Relaxed point defects in P2O3 (P21/m)

Each is one defect in a periodic cell, named by the atoms that it adds and removes. Nearby atoms may have rearranged, and its site needn't be the most stable one. Unless it was free, the lattice is the bulk crystal's, which may come from another functional.

C in place of one P atom (CO36P23, charge -1), loosely relaxed in r2SCAN+rVV10:
60
Lattice="-6.2167 7.6906 0.2081 2.0221 7.6906 -6.2872 -4.1946 -7.6906 -6.0791" pbc="T T T"
P -4.114 3.458 -11.6
O -2.505 0.731 -11.147
O -4.875 0.642 -10.319
P -2.009 1.967 -10.177
O -4.959 3.156 -10.234
O -3.288 -1.928 -9.558
P -4.817 1.868 -9.219
P -1.685 5.563 -9.109
P -7.867 5.751 -9.146
P -4.928 9.429 -9.101
O -3.151 1.911 -9.016
O -3.272 5.109 -8.99
P -4.444 -1.87 -8.4
O -1.766 6.97 -8.259
O -7.754 7.087 -8.149
O -7.73 4.585 -7.986
O -1.056 4.573 -7.966
P -4.056 4.877 -7.565
O -3.921 -0.57 -7.54
O -3.906 -3.071 -7.408
P -2.373 -0.309 -6.978
O -3.854 6.39 -6.953
P -8.638 -0.45 -6.805
O -2.924 4.028 -6.71
P -2.369 7.091 -6.726
P -8.591 4.445 -6.606
C -1.609 4.525 -6.64
O -0.106 9.708 -6.28
O -2.157 -1.742 -6.191
O -6.335 9.978 -6.151
O -8.475 -1.92 -6.105
O -1.627 5.81 -6.041
O -6.342 1.866 -5.941
P -0.11 3.781 -5.686
P 0.156 8.22 -5.655
P -6.032 8.496 -5.511
P -6.166 0.366 -5.303
P -6.114 3.298 -5.174
O -4.531 8.639 -4.954
O -4.586 -4.451 -4.773
O -4.652 0.509 -4.662
O -3.923 11.107 -4.596
O -4.617 3.022 -4.549
O -0.682 0.939 -4.32
O -0.792 3.446 -4.22
O -7.053 0.526 -3.931
P -3.825 9.788 -3.872
O -7.018 3.047 -3.825
P -4.119 1.724 -3.673
O -5.324 5.81 -3.425
P -0.539 2.151 -3.204
P -3.684 5.779 -3.167
O -5.158 9.833 -2.772
O -5.319 1.705 -2.54
P -6.495 5.818 -2.274
O -3.599 4.52 -2.115
O -3.569 7.023 -2.094
O -5.998 4.54 -1.367
O -5.967 7.064 -1.34
P -4.492 4.302 -0.73

C in place of one P atom (CO36P23, charge +1), loosely relaxed in r2SCAN+rVV10:
60
Lattice="-6.2167 7.6906 0.2081 2.0221 7.6906 -6.2872 -4.1946 -7.6906 -6.0791" pbc="T T T"
P -3.972 3.382 -11.538
O -2.386 0.663 -10.972
O -4.759 0.656 -10.119
P -1.859 1.938 -10.063
O -4.8 3.165 -10.143
O -3.34 -1.913 -9.542
O -3.14 5.463 -9.275
P -1.631 5.782 -9.239
P -4.631 1.932 -9.051
P -7.904 5.755 -9.139
P -4.702 9.561 -9.033
O -2.985 1.931 -8.878
P -4.484 -1.926 -8.36
O -7.795 4.455 -8.126
P -4.498 5.355 -8.067
O -1.486 6.96 -8.113
O -7.765 6.971 -8.036
O -1.057 4.4 -7.907
O -3.958 -3.229 -7.498
O -3.917 -0.705 -7.404
O -4.165 4.111 -7.332
O -3.761 6.657 -7.034
P -2.384 -0.564 -6.843
P -8.529 -0.31 -6.793
P -8.633 4.193 -6.732
C -1.101 4.578 -6.663
P -2.323 7.131 -6.714
O -0.508 1.901 -6.349
O -2.179 -2.048 -6.195
O 0.014 9.592 -6.152
O -8.357 -1.776 -6.085
O -1.629 5.505 -5.987
O -6.147 1.892 -5.873
P -0.318 3.245 -5.61
P -6.238 8.106 -5.399
P 0.266 8.136 -5.434
P -5.993 0.417 -5.197
P -5.923 3.359 -5.177
O -5.025 11.128 -5.113
O -4.707 8.619 -5.011
O -4.443 -4.512 -4.705
O -4.452 0.575 -4.573
O -4.404 3.105 -4.554
O -1.067 3.191 -4.256
O -0.778 0.667 -4.176
P -4.202 9.903 -4.148
O -6.845 0.62 -3.807
O -6.796 3.138 -3.779
P -3.925 1.838 -3.653
O -5.277 5.893 -3.379
P -0.695 1.916 -3.115
P -3.63 5.854 -3.138
O -5.273 9.865 -2.921
O -5.074 1.827 -2.483
P -6.427 5.927 -2.205
O -3.547 4.606 -2.06
O -3.495 7.137 -2.112
O -5.939 4.679 -1.265
O -5.876 7.205 -1.315
P -4.408 4.442 -0.669

C in place of one P atom (CO36P23, atomic moments summing to 0.6 μB), loosely relaxed in r2SCAN+rVV10:
60
Lattice="-6.2167 7.6906 0.2081 2.0221 7.6906 -6.2872 -4.1946 -7.6906 -6.0791" pbc="T T T"
P -4.132 3.518 -11.613
O -2.517 0.796 -11.147
O -4.883 0.715 -10.304
P -2.013 2.042 -10.194
O -4.969 3.23 -10.235
O -3.344 -1.847 -9.63
P -4.803 1.947 -9.215
P -7.923 5.834 -9.187
P -4.893 9.48 -9.115
O -3.154 1.986 -9.019
P -1.578 5.523 -9.022
O -3.136 5.006 -8.849
P -4.506 -1.833 -8.463
O -7.801 7.11 -8.152
O -7.801 4.592 -8.109
O -1.702 6.914 -8.148
O -0.866 4.538 -7.9
O -3.973 -0.564 -7.559
O -3.98 -3.083 -7.528
P -3.882 4.712 -7.419
P -2.441 -0.35 -6.971
P -8.636 -0.361 -6.857
O -3.714 6.219 -6.78
P -8.665 4.406 -6.721
O -2.686 3.904 -6.613
C -1.395 4.454 -6.586
P -2.246 6.966 -6.598
O -0.135 9.763 -6.288
O -2.229 -1.809 -6.248
O -8.467 -1.822 -6.14
O -6.372 9.81 -6.114
O -6.356 1.922 -5.965
O -1.413 5.709 -5.949
P 0.041 3.537 -5.592
P 0.141 8.288 -5.646
P -6.139 8.311 -5.444
P -6.155 0.426 -5.326
P -6.149 3.358 -5.203
O -4.614 8.493 -4.864
O -4.605 -4.386 -4.794
O -4.579 10.989 -4.805
O -4.632 0.586 -4.702
O -4.63 3.111 -4.602
O -0.765 0.845 -4.256
O -0.764 3.357 -4.204
O -7.023 0.574 -3.938
P -4.039 9.73 -3.926
O -7.019 3.098 -3.832
P -4.105 1.816 -3.735
O -5.35 5.84 -3.438
P -0.622 2.063 -3.151
P -3.708 5.809 -3.199
O -5.203 9.729 -2.751
O -5.276 1.774 -2.579
P -6.521 5.885 -2.287
O -3.584 7.086 -2.161
O -3.628 4.565 -2.119
O -5.974 7.145 -1.378
O -6.025 4.624 -1.345
P -4.505 4.395 -0.734

C in place of one P atom (CO36P23, charge +2, atomic moments summing to 0.7 μB), loosely relaxed in r2SCAN+rVV10:
60
Lattice="-6.2167 7.6906 0.2081 2.0221 7.6906 -6.2872 -4.1946 -7.6906 -6.0791" pbc="T T T"
P -3.984 3.426 -11.533
O -2.459 0.658 -11.006
O -4.826 0.696 -10.148
P -1.898 1.92 -10.081
O -4.808 3.215 -10.132
O -3.378 -1.912 -9.554
O -2.978 5.445 -9.203
P -4.674 1.954 -9.063
P -7.948 5.745 -9.15
P -4.683 9.495 -8.969
O -3.025 1.922 -8.893
P -4.512 -1.928 -8.354
O -7.818 4.451 -8.139
O -7.782 6.962 -8.051
O -1.338 7.001 -8.114
P -4.117 5.428 -8.041
O -0.948 4.462 -7.905
O -3.982 -3.234 -7.503
O -3.937 -0.702 -7.409
O -4.19 4.146 -7.328
O -3.619 6.649 -7.09
P -2.402 -0.573 -6.855
P -8.601 -0.3 -6.817
P -8.655 4.188 -6.741
C -1.021 4.619 -6.65
P -2.129 7.175 -6.702
O -0.538 1.943 -6.371
O -2.195 -2.054 -6.197
O -0.036 9.644 -6.165
O -8.427 -1.764 -6.106
O -1.54 5.578 -5.997
O -6.18 1.777 -5.813
P -0.311 3.257 -5.603
P 0.199 8.195 -5.455
P -6.274 8.131 -5.424
P -5.975 0.315 -5.122
P -5.988 3.262 -5.148
O -5.022 11.138 -5.12
O -4.733 8.617 -5.035
O -4.456 -4.509 -4.71
O -4.445 3.058 -4.556
O -4.428 0.519 -4.515
O -1.08 3.231 -4.267
O -0.811 0.692 -4.201
P -4.213 9.884 -4.152
O -6.81 0.521 -3.711
O -6.83 3.05 -3.737
P -3.921 1.825 -3.638
O -5.341 5.888 -3.41
P -3.688 5.858 -3.155
P -0.716 1.929 -3.121
P -3.417 -1.907 -2.904
O -5.293 9.857 -2.937
O -5.052 1.804 -2.443
P -6.47 5.917 -2.231
O -3.602 4.611 -2.085
O -3.569 7.148 -2.139
O -6.001 4.673 -1.288
O -5.956 7.201 -1.345
P -4.459 4.453 -0.691

C in place of one P atom (CO36P23, charge +3), loosely relaxed in r2SCAN+rVV10:
60
Lattice="-6.2167 7.6906 0.2081 2.0221 7.6906 -6.2872 -4.1946 -7.6906 -6.0791" pbc="T T T"
P -4.048 3.172 -11.447
O -2.591 0.408 -10.896
O -2.536 2.921 -10.857
O -5.004 0.43 -10.158
O -4.949 2.952 -10.087
P -2.051 1.639 -9.919
O -3.482 -2.201 -9.736
P -8.053 5.465 -9.27
P -1.683 5.464 -9.259
P -4.875 1.663 -9.059
O -3.192 4.985 -9.055
O -3.251 1.64 -8.792
P -4.639 -2.248 -8.581
O -7.959 4.142 -8.296
O -1.613 6.772 -8.275
P -4.542 5.338 -8.162
O -7.95 6.652 -8.139
O -0.937 4.328 -8.018
O -6.939 -0.465 -7.939
O -4.166 -3.577 -7.746
O -4.125 -1.066 -7.559
O -3.861 6.517 -7.182
O -4.45 4.087 -7.12
P -2.602 -0.935 -6.956
P -8.864 3.83 -6.937
C -1.14 4.428 -6.767
P -2.372 6.964 -6.848
O -8.952 0.326 -6.67
O -3.587 13.327 -6.709
P -7.486 -0.164 -6.523
O -0.68 1.735 -6.539
O -2.397 -2.439 -6.35
O -6.237 2.678 -6.064
O -1.81 5.304 -6.148
O -0.107 9.428 -6.122
P -0.412 3.047 -5.772
O -7.47 -1.466 -5.673
P -5.231 4.004 -5.655
P -6.392 7.915 -5.611
P 0.099 7.951 -5.434
P -6.387 1.336 -5.3
O -4.842 8.388 -5.26
O -5.11 10.909 -5.335
O -4.946 0.796 -5.04
O -4.077 3.162 -4.87
O -0.885 0.464 -4.373
O -1.135 3.015 -4.41
P -4.3 9.652 -4.392
O -7.228 1.372 -4.068
P -3.932 1.768 -4.008
P -0.768 1.699 -3.305
O -6.525 3.878 -3.186
O -5.346 9.608 -3.142
O -4.918 1.928 -2.775
P -3.51 5.97 -2.817
O -5.029 6.596 -2.673
P -6.512 2.56 -2.518
O -3.574 4.809 -1.669
P -5.895 6.942 -1.339
P -4.179 4.85 -0.145

N in place of one P atom (NO36P23), loosely relaxed in r2SCAN+rVV10:
60
Lattice="-6.2167 7.6906 0.2081 2.0221 7.6906 -6.2872 -4.1946 -7.6906 -6.0791" pbc="T T T"
O -3.888 1.969 -12.096
O -2.687 -0.252 -11.475
P -3.977 3.513 -11.445
P -3.373 0.925 -11.017
O -2.496 3.335 -10.674
O -4.975 3.206 -10.173
O -4.607 0.717 -10.034
N -2.394 2.055 -10.003
O -3.395 -2.076 -9.455
O -3.345 5.782 -9.466
P -7.955 5.666 -9.142
P -4.734 9.582 -9.148
P -4.793 2.045 -9.017
O -3.145 2.179 -8.763
O -1.501 7.105 -8.372
P -4.492 -2.019 -8.248
O -1.511 4.601 -8.199
P -4.44 5.877 -8.243
O -7.831 6.99 -8.158
O -7.769 4.449 -8.026
O -3.933 -0.711 -7.411
O -3.843 7.185 -7.446
O -3.901 -3.231 -7.291
O -3.865 4.672 -7.283
P -2.278 7.415 -6.954
P -2.368 -0.454 -6.931
P -8.666 -0.515 -6.842
P -2.299 4.48 -6.769
P -8.541 4.294 -6.59
O -2.08 -1.891 -6.194
O -2.029 5.992 -6.183
O -8.456 -1.972 -6.112
O -6.306 1.837 -6.006
O -6.259 9.695 -5.986
P 0.179 3.438 -5.426
P -6.027 8.191 -5.383
P -6.096 0.373 -5.299
P -6.049 3.316 -5.343
O -4.546 0.567 -4.753
O -4.505 3.084 -4.796
O -4.486 8.369 -4.794
O -4.493 10.882 -4.661
O -0.646 0.625 -4.181
O -0.663 3.142 -4.043
O -6.919 0.619 -3.897
P -3.967 1.834 -3.873
O -6.873 3.137 -3.931
P -3.953 9.579 -3.817
O -5.256 5.63 -3.446
P -3.622 5.657 -3.155
P -3.702 -1.917 -3.051
P -0.534 1.829 -3.056
O -5.105 1.871 -2.682
O -5.099 9.522 -2.643
P -6.459 5.663 -2.318
O -3.54 4.413 -2.068
O -3.549 6.935 -2.12
O -5.955 6.942 -1.442
O -5.954 4.423 -1.341
P -4.443 4.239 -0.706

N in place of one P atom (NO36P23, charge -2), loosely relaxed in r2SCAN+rVV10:
60
Lattice="-6.2167 7.6906 0.2081 2.0221 7.6906 -6.2872 -4.1946 -7.6906 -6.0791" pbc="T T T"
O -3.388 1.892 -12.099
O -2.247 -0.327 -11.381
P -3.387 3.334 -11.433
N -1.458 2.159 -10.158
O -4.109 0.624 -9.972
O -4.242 3.09 -10.049
O -3.362 -2.083 -9.564
O -3.307 5.823 -9.439
P -5.905 9.836 -9.341
P -7.922 5.689 -9.24
P -3.873 1.873 -9
O -2.235 2.078 -8.895
P -4.47 -2.067 -8.371
O -1.531 7.202 -8.264
O -7.742 4.416 -8.158
O -1.433 4.714 -8.192
P -4.422 5.832 -8.244
O -7.809 6.925 -8.149
O -3.887 -3.319 -7.479
O -3.933 -0.82 -7.444
O -3.909 7.122 -7.388
O -3.806 4.615 -7.32
P -2.383 -0.584 -6.935
P -2.356 7.458 -6.863
P -8.532 4.169 -6.754
P -2.249 4.502 -6.787
P -8.852 -0.48 -6.742
O -2.117 -2.042 -6.251
O -2.075 5.983 -6.138
O -6.29 9.661 -6.005
O -6.535 1.862 -5.919
P 0.156 3.421 -5.485
P 0.569 7.946 -5.497
P -6.096 8.17 -5.362
P -6.265 3.353 -5.297
P -6.425 0.45 -5.087
O -4.578 8.346 -4.736
O -4.542 10.845 -4.675
O -4.847 3.156 -4.598
O -3.855 -4.278 -4.48
O -4.972 0.609 -4.433
O -0.763 0.655 -4.198
O -0.73 3.18 -4.12
O -7.311 3.316 -3.998
O -7.466 0.789 -3.836
P -4.036 9.564 -3.764
P -4.202 1.905 -3.576
O -5.391 5.744 -3.454
P -0.667 1.884 -3.103
P -3.757 5.793 -3.137
P -3.681 -1.761 -3.005
O -5.234 9.556 -2.644
O -5.005 2.01 -2.304
P -6.588 5.73 -2.33
O -3.655 4.521 -2.107
O -3.714 7.022 -2.069
O -6.091 4.483 -1.393
O -6.116 7.001 -1.436
P -4.578 4.236 -0.775
O -4.414 5.713 -0.055

N in place of one P atom (NO36P23, charge -1, atomic moments summing to 0.7 μB), loosely relaxed in r2SCAN+rVV10:
60
Lattice="-6.2167 7.6906 0.2081 2.0221 7.6906 -6.2872 -4.1946 -7.6906 -6.0791" pbc="T T T"
O -2.19 -0.28 -11.319
P -2.824 0.961 -10.86
O -4.208 0.774 -10.058
O -4.559 3.252 -10.108
O -3.332 -2.083 -9.581
N -1.937 1.746 -9.609
O -3.417 6.01 -9.387
P -4.884 9.584 -9.19
P -4.495 2.065 -9.057
P -7.903 5.586 -9.13
O -2.805 2.122 -8.614
P -4.505 -2.027 -8.455
O -1.543 4.712 -8.285
P -4.47 5.953 -8.157
O -1.562 7.225 -8.248
O -7.812 6.868 -8.087
O -7.847 4.353 -8.028
O -4.018 -3.286 -7.522
O -3.976 -0.772 -7.519
O -3.857 4.686 -7.299
O -3.884 7.199 -7.252
P -2.446 -0.581 -6.918
P -8.725 -0.564 -6.83
P -2.278 4.487 -6.849
P -2.298 7.431 -6.811
P -8.737 4.178 -6.642
O -2.264 -2.031 -6.196
O -6.455 1.826 -6.055
O -2.009 5.951 -6.15
O -6.299 9.59 -5.988
O -5.175 -5.681 -5.663
P 0.151 3.36 -5.484
P -6.217 3.308 -5.393
P -5.669 -4.007 -5.265
P -6.238 0.366 -5.336
P -6.111 8.108 -5.316
O -4.687 0.586 -4.801
O -4.667 3.094 -4.846
O -4.367 -3.475 -4.749
O -4.59 8.289 -4.691
O -4.545 10.792 -4.67
O -0.763 0.621 -4.143
O -0.728 3.135 -4.111
O -7.031 3.134 -3.977
O -7.068 0.623 -3.941
P -4.122 1.852 -3.916
P -4.04 9.522 -3.753
O -5.407 5.623 -3.442
P -3.766 5.63 -3.195
P -3.776 -1.741 -3.069
P -0.649 1.862 -3.06
O -5.252 1.877 -2.727
O -5.224 9.529 -2.61
P -6.571 5.653 -2.272
O -3.659 4.377 -2.13
O -3.651 6.888 -2.147
O -6.034 6.921 -1.399
O -6.048 4.405 -1.334
P -4.513 4.18 -0.728
O -4.302 5.658 -0.061

N in place of one P atom (NO36P23, charge +1, atomic moments summing to 0.6 μB), loosely relaxed in r2SCAN+rVV10:
60
Lattice="-6.2167 7.6906 0.2081 2.0221 7.6906 -6.2872 -4.1946 -7.6906 -6.0791" pbc="T T T"
O -3.755 1.808 -12.009
P -3.856 3.389 -11.449
O -2.538 -0.383 -11.267
P -3.247 0.826 -10.876
O -2.397 3.253 -10.641
O -4.886 3.14 -10.194
O -4.501 0.672 -9.912
N -2.309 2.011 -9.9
O -3.363 5.827 -9.55
O -3.268 -2.205 -9.301
P -4.901 9.525 -9.184
P -7.848 5.707 -9.121
P -4.726 2.052 -8.97
O -3.09 2.189 -8.68
O -1.549 7.207 -8.468
P -4.467 5.949 -8.338
O -1.542 4.702 -8.197
P -4.308 -2.202 -8.056
O -7.749 7.005 -8.104
O -7.491 4.471 -7.972
O -3.905 7.292 -7.574
O -3.914 4.787 -7.322
O -3.801 -0.877 -7.235
O -3.539 -3.38 -7.091
P -2.344 7.556 -7.063
P -2.25 -0.445 -6.864
P -8.699 -0.606 -6.827
P -2.351 4.632 -6.775
P -8.185 4.38 -6.556
O -2.095 6.164 -6.239
O -6.625 1.821 -6.105
O -6.23 9.792 -5.969
O -8.008 5.807 -5.896
P -6.27 0.341 -5.371
P -6.425 3.22 -5.383
P 0.23 3.516 -5.377
P -6.012 8.278 -5.395
O -4.872 3.185 -4.972
O -4.726 0.684 -4.909
O -4.471 8.408 -4.818
O -4.438 10.921 -4.631
O -0.624 0.683 -4.186
O -7.069 0.586 -3.962
P -4.182 1.961 -4.035
O -7.186 3.102 -3.992
O -0.606 3.191 -3.993
P -3.911 9.59 -3.82
O -5.39 5.663 -3.462
P -3.753 5.642 -3.205
P -3.724 -1.857 -3.087
P -0.479 1.857 -3.038
O -5.282 1.96 -2.82
O -5.045 9.525 -2.633
P -6.558 5.681 -2.298
O -3.668 4.36 -2.169
O -3.614 6.879 -2.129
O -6.064 4.396 -1.382
O -6.008 6.922 -1.388
P -4.54 4.15 -0.787
O -4.304 5.604 -0.072

N in place of one P atom (NO36P23, charge +2), loosely relaxed in r2SCAN+rVV10:
60
Lattice="-6.2167 7.6906 0.2081 2.0221 7.6906 -6.2872 -4.1946 -7.6906 -6.0791" pbc="T T T"
O -4.075 2.348 -12.104
P -3.817 0.846 -11.52
P -3.751 3.718 -11.265
O -2.286 0.996 -10.933
O -2.216 3.338 -10.716
O -4.689 0.917 -10.13
N -1.915 2.092 -10.035
O -4.625 3.406 -9.902
O -3.408 -1.851 -9.569
P -7.975 5.78 -9.183
O -3.03 5.628 -9.114
P -4.884 9.513 -9.126
P -4.439 2.059 -8.978
O -2.771 2.013 -8.875
P -4.533 -1.931 -8.372
O -7.869 4.415 -8.255
O -1.28 7.189 -8.217
O -0.915 4.669 -8.127
O -7.786 6.915 -8.009
P -4.015 5.567 -7.826
O -4.018 -3.283 -7.583
O -3.941 -0.763 -7.36
O -3.498 6.885 -7.015
P -8.684 4.085 -6.86
O -3.081 4.373 -6.881
P -2.401 -0.692 -6.811
P -8.622 -0.505 -6.84
P -1.971 7.453 -6.765
P -1.572 4.656 -6.736
O -0.665 1.825 -6.322
O -2.203 -2.205 -6.239
O -1.365 5.999 -6.007
O -6.297 1.609 -5.95
P -0.505 3.143 -5.542
P -6.09 3.115 -5.356
P -6.303 8.038 -5.394
P -6.134 0.186 -5.162
O -5.224 11.13 -5.116
O -4.784 8.618 -5.042
O -4.57 2.936 -4.714
O -4.599 0.411 -4.542
O -0.821 0.562 -4.154
O -1.219 3.076 -4.177
P -4.311 9.905 -4.175
O -6.976 3.014 -3.973
O -7.005 0.489 -3.795
P -4.085 1.742 -3.713
O -5.32 5.798 -3.502
P -3.682 5.697 -3.194
P -0.748 1.784 -3.062
P -3.426 -1.769 -2.986
O -5.348 9.802 -2.921
O -5.257 1.811 -2.562
P -6.502 5.842 -2.368
O -3.684 4.422 -2.153
O -3.553 6.951 -2.139
O -6.102 4.554 -1.446
O -5.959 7.076 -1.422
P -4.608 4.25 -0.797
O -4.333 5.695 -0.088
